Relaxed crystal structures

Tl2CdSiTe4 (I-42m), relaxed in HSE06:
{"group": "I-42m", "cell": {"a": 8.567, "c": 7.128}, "sites": [["Tl", "4c", 0, 0.5, 0], ["Cd", "2b", 0, 0, 0.5], ["Si", "2a", 0, 0, 0], ["Te", "8i", 0.1665, 0.1665, 0.2149]]}

ScSiTe3 (R-3), relaxed in HSE06:
{"group": "R-3", "cell": {"a": 7.027, "c": 23.28}, "sites": [["Sc", "6c", 0, 0, 0.3334], ["Si", "6c", 0, 0, 0.049], ["Te", "18f", 0.3424, 0.0001, 0.0797]]}

LaSiTe3 (R-3), relaxed in HSE06:
{"group": "R-3", "cell": {"a": 7.579, "c": 23.691}, "sites": [["La", "6c", 0, 0, 0.3174], ["Si", "6c", 0, 0, 0.0485], ["Te", "18f", 0.2908, -0.0456, 0.0812]]}

Si2Te3 (C2), relaxed in HSE06:
{"group": "C2", "cell": {"a": 7.707, "b": 11.986, "c": 7.913, "beta": 76.28}, "sites": [["Si", "4c", 0.155, 0.3333, 0.9493], ["Si", "4c", -0.0476, 0.6573, 0.1491], ["Te", "4c", 0.2626, -0.0082, 0.2682], ["Te", "4c", 0.7376, 0.1703, 0.2501], ["Te", "4c", 0.7707, 0.8325, 0.2225]]}

Si2Te3 (C2), relaxed in r2SCAN:
{"group": "C2", "cell": {"a": 7.681, "b": 12.046, "c": 7.716, "beta": 75.1}, "sites": [["Si", "4c", 0.1564, 0.3333, 0.9483], ["Si", "4c", -0.0501, 0.6564, 0.1541], ["Te", "4c", 0.2533, -0.0079, 0.2756], ["Te", "4c", 0.737, 0.1686, 0.2555], ["Te", "4c", 0.7638, 0.8307, 0.2329]]}

GeSiTe3 (C2), relaxed in HSE06:
{"group": "C2", "cell": {"a": 7.876, "b": 12.056, "c": 7.881, "beta": 76.99}, "sites": [["Ge", "4c", 0.159, 0.3333, 0.9474], ["Si", "4c", -0.0464, 0.6581, 0.15], ["Te", "4c", 0.2594, -0.0013, 0.2702], ["Te", "4c", 0.7297, 0.1676, 0.2584], ["Te", "4c", 0.7838, 0.8344, 0.2258]]}
